Relaxed structures: Fm-3m TiN(100) on P63/mmc Ti3Al(0001)

10 cells of TiN(100) on 3 of Ti3Al(0001), with [01-1] along [11-20]; the film is strained by −0.3% and −4.1% in the plane and +0.9% along its normal. The learned potential PET-MAD placed the film on the substrate, for up to three pairs of terminations. DFT then relaxed up to 6 Å on each side of the interface, with the rest of the substrate held and the rest of the film rigid, and the same atoms of each slab alone.

The interface (15 Al, 60 N and 105 Ti atoms), relaxed in r2SCAN+rVV10:
180
Lattice="5.7405 0 0 -2.8702 14.9142 0 0 0 35.84" pbc="T T F"
Al -0.004 3.312 6.742
Al 2.866 8.283 6.742
Al -0.004 13.255 6.742
Ti 1.517 0.874 6.848
Ti 4.214 0.877 6.842
Ti 2.867 3.208 6.845
Ti 1.344 5.848 6.842
Ti 4.387 5.845 6.848
Ti -0.003 8.179 6.845
Ti -1.526 10.82 6.842
Ti 1.517 10.817 6.848
Ti 2.867 13.15 6.845
Ti 0.002 1.684 9.071
Al 2.871 1.658 9.127
Ti 1.416 4.131 9.07
Ti 4.327 4.133 9.073
Al 0.001 6.63 9.127
Ti 2.872 6.656 9.071
Ti -1.455 9.102 9.07
Ti 1.457 9.104 9.073
Ti 0.002 11.627 9.071
Al 2.871 11.601 9.127
Ti -1.413 14.076 9.073
Ti 1.416 14.074 9.07
Ti 1.465 0.846 11.412
Ti 4.276 0.846 11.412
Al 0 3.314 11.412
Ti 2.87 3.28 11.412
Ti 1.405 5.817 11.412
Ti 4.335 5.817 11.412
Ti 0 8.251 11.412
Al 2.87 8.286 11.412
Ti -1.465 10.789 11.412
Ti 1.465 10.789 11.412
Ti 2.87 13.223 11.412
Al 0 13.257 11.412
Ti 1.339 4.215 13.543
Ti 4.313 4.224 13.53
Al 2.855 1.555 13.626
Ti -0.019 1.689 13.62
Ti -1.449 14.074 13.702
Ti 1.476 14.083 13.711
Al -0.028 6.662 13.799
Ti 2.838 6.656 13.761
Ti -1.418 9.148 13.804
Ti 1.425 9.133 13.784
Al 2.853 11.629 13.83
Ti -0.022 11.697 13.758
Ti 2.765 3.385 15.444
Al -0.101 3.38 15.59
Al 2.892 8.254 15.928
Al 0.021 13.543 15.903
Ti 1.321 1.292 16.238
Ti 0.062 8.08 16.228
Ti 2.923 13.565 16.175
Ti 4.178 1.303 16.252
Ti 1.32 5.439 16.275
Ti 4.201 5.446 16.281
Ti -1.519 10.833 16.283
Ti 1.346 10.785 16.274
Ti -0.162 3.384 18.218
Ti 2.709 3.374 18.184
N 1.271 1.82 18.313
N 4.136 1.819 18.311
N 1.274 4.94 18.334
N 4.14 4.938 18.331
N 4.158 7.894 18.332
N 1.285 13.782 18.348
N 1.212 7.895 18.363
N -1.602 10.836 18.374
N 1.268 10.838 18.373
N -1.657 13.777 18.368
Ti 2.687 0.285 18.497
Ti 5.562 0.342 18.549
Ti 2.692 6.474 18.506
Ti 2.689 9.333 18.496
Ti 2.69 12.299 18.546
Ti -0.178 12.35 18.486
Ti -0.176 6.415 18.562
Ti -0.178 9.384 18.57
N 2.694 3.379 20.422
N 2.692 0.408 20.541
Ti 1.264 1.912 20.481
Ti 4.123 1.912 20.476
N -0.177 3.381 20.458
Ti 1.266 4.844 20.48
Ti 4.123 4.846 20.477
N 2.691 6.357 20.546
N 5.561 0.403 20.562
N -0.178 6.357 20.568
Ti 1.256 7.866 20.566
Ti 4.122 7.867 20.57
N -0.181 9.354 20.593
N 2.69 9.356 20.565
Ti -1.615 10.839 20.555
Ti 1.254 10.842 20.557
N -0.182 12.324 20.563
N 2.69 12.326 20.581
Ti -1.614 13.816 20.566
Ti 1.25 13.814 20.566
Ti 2.689 0.411 22.64
Ti 5.56 0.419 22.642
Ti -0.181 6.345 22.641
Ti 2.688 6.35 22.639
N 1.254 1.9 22.655
N 4.124 1.9 22.654
Ti -0.179 3.38 22.667
Ti 2.691 3.381 22.652
N 1.255 4.862 22.656
N 4.124 4.862 22.657
N 1.254 7.852 22.695
N 4.123 7.85 22.695
Ti -0.181 9.345 22.668
Ti 2.688 9.34 22.668
N -1.617 10.839 22.693
N 1.254 10.841 22.694
Ti -0.182 12.338 22.67
Ti 2.688 12.335 22.672
N -1.617 13.827 22.693
N 1.254 13.828 22.694
N 2.689 0.399 24.786
N 5.56 0.399 24.786
Ti 1.253 1.891 24.818
Ti 4.124 1.891 24.818
N -0.181 3.381 24.786
N 2.689 3.381 24.786
Ti 1.253 4.874 24.818
Ti 4.124 4.874 24.818
N -0.181 6.364 24.786
N 2.689 6.364 24.786
Ti 1.253 7.857 24.818
Ti 4.124 7.857 24.818
N -0.181 9.347 24.786
N 2.689 9.347 24.786
Ti -1.617 10.84 24.818
Ti 1.254 10.84 24.818
N -0.181 12.33 24.786
N 2.689 12.33 24.786
Ti -1.617 13.823 24.818
Ti 1.253 13.823 24.818
Ti 2.686 0.398 26.909
Ti 5.556 0.398 26.909
N 1.253 1.889 26.931
N 4.123 1.889 26.931
Ti -0.184 3.38 26.909
Ti 2.686 3.38 26.909
N 1.253 4.872 26.931
N 4.123 4.872 26.931
Ti -0.184 6.363 26.909
Ti 2.686 6.363 26.909
N 1.253 7.855 26.931
N 4.123 7.855 26.931
Ti -0.184 9.346 26.909
Ti 2.686 9.346 26.909
N -1.617 10.838 26.931
N 1.253 10.838 26.931
Ti -0.184 12.329 26.909
Ti 2.686 12.329 26.909
N -1.617 13.82 26.931
N 1.253 13.82 26.931
Ti 1.253 1.888 28.933
Ti 4.123 1.888 28.933
Ti 1.253 4.871 28.933
Ti 4.123 4.871 28.933
Ti 1.253 7.854 28.933
Ti 4.123 7.854 28.933
Ti -1.617 10.837 28.933
Ti 1.253 10.837 28.933
Ti -1.617 13.82 28.933
Ti 1.253 13.82 28.933
N 2.688 0.399 29.141
N 5.559 0.399 29.141
N -0.182 3.382 29.141
N 2.688 3.382 29.141
N -0.182 6.365 29.141
N 2.688 6.365 29.141
N -0.182 9.347 29.141
N 2.688 9.347 29.141
N -0.182 12.33 29.141
N 2.688 12.33 29.141

The strained slab of Fm-3m TiN(100) alone (60 N and 60 Ti atoms), relaxed in r2SCAN+rVV10:
120
Lattice="5.7405 0 0 -2.8702 14.9142 0 0 0 24" pbc="T T F"
N 1.214 1.905 6.615
N 4.084 1.905 6.615
N 1.214 4.888 6.615
N 4.084 4.888 6.615
N 1.214 7.871 6.615
N 4.084 7.871 6.615
N -1.656 10.854 6.615
N 1.214 10.854 6.615
N -1.656 13.837 6.615
N 1.214 13.837 6.615
Ti 2.649 0.414 6.807
Ti 5.519 0.414 6.807
Ti -0.221 3.397 6.807
Ti 2.649 3.397 6.807
Ti -0.221 6.38 6.807
Ti 2.649 6.38 6.807
Ti -0.221 9.362 6.807
Ti 2.649 9.363 6.807
Ti -0.221 12.345 6.807
Ti 2.649 12.345 6.807
N 2.649 0.414 8.791
N 5.519 0.414 8.791
Ti 1.214 1.906 8.838
Ti 4.084 1.905 8.838
N -0.221 3.397 8.791
N 2.649 3.397 8.791
Ti 1.214 4.888 8.838
Ti 4.084 4.888 8.838
N -0.221 6.38 8.791
N 2.649 6.38 8.791
Ti 1.214 7.871 8.838
Ti 4.084 7.871 8.838
N -0.221 9.363 8.791
N 2.649 9.363 8.791
Ti -1.656 10.854 8.838
Ti 1.214 10.854 8.838
N -0.221 12.345 8.791
N 2.649 12.346 8.791
Ti -1.656 13.837 8.838
Ti 1.214 13.837 8.838
Ti 2.65 0.414 10.887
Ti 5.52 0.415 10.887
Ti -0.221 3.397 10.887
Ti 2.65 3.397 10.887
Ti -0.221 6.38 10.887
Ti 2.65 6.38 10.887
Ti -0.221 9.363 10.887
Ti 2.65 9.363 10.887
Ti -0.22 12.346 10.887
Ti 2.65 12.346 10.887
N 1.215 1.906 10.965
N 4.085 1.906 10.965
N 1.214 4.888 10.965
N 4.085 4.888 10.965
N 1.214 7.871 10.965
N 4.085 7.871 10.965
N -1.656 10.854 10.965
N 1.215 10.854 10.965
N -1.656 13.837 10.965
N 1.215 13.837 10.965
N 2.65 0.414 13.052
N 5.52 0.414 13.052
Ti 1.214 1.907 13.084
Ti 4.084 1.907 13.084
N -0.22 3.397 13.052
N 2.65 3.397 13.052
Ti 1.214 4.889 13.084
Ti 4.084 4.889 13.084
N -0.22 6.379 13.052
N 2.65 6.379 13.052
Ti 1.214 7.872 13.084
Ti 4.084 7.872 13.084
N -0.22 9.362 13.052
N 2.65 9.362 13.052
Ti -1.656 10.855 13.084
Ti 1.214 10.855 13.084
N -0.22 12.345 13.052
N 2.65 12.345 13.052
Ti -1.656 13.838 13.084
Ti 1.214 13.838 13.084
Ti 2.647 0.413 15.174
Ti 5.517 0.413 15.174
N 1.214 1.904 15.197
N 4.084 1.904 15.197
Ti -0.223 3.396 15.174
Ti 2.647 3.396 15.174
N 1.214 4.887 15.197
N 4.084 4.887 15.197
Ti -0.223 6.379 15.174
Ti 2.647 6.379 15.174
N 1.214 7.87 15.197
N 4.084 7.87 15.197
Ti -0.223 9.361 15.174
Ti 2.647 9.361 15.174
N -1.657 10.853 15.197
N 1.214 10.853 15.197
Ti -0.223 12.344 15.174
Ti 2.647 12.344 15.174
N -1.657 13.836 15.197
N 1.214 13.836 15.197
Ti 1.214 1.904 17.199
Ti 4.084 1.904 17.199
Ti 1.214 4.887 17.199
Ti 4.084 4.887 17.199
Ti 1.214 7.869 17.199
Ti 4.084 7.869 17.199
Ti -1.657 10.852 17.199
Ti 1.214 10.852 17.199
Ti -1.657 13.835 17.199
Ti 1.214 13.835 17.199
N 2.649 0.414 17.407
N 5.519 0.414 17.407
N -0.221 3.397 17.407
N 2.649 3.397 17.407
N -0.221 6.38 17.407
N 2.649 6.38 17.407
N -0.221 9.363 17.407
N 2.649 9.363 17.407
N -0.221 12.345 17.407
N 2.649 12.345 17.407
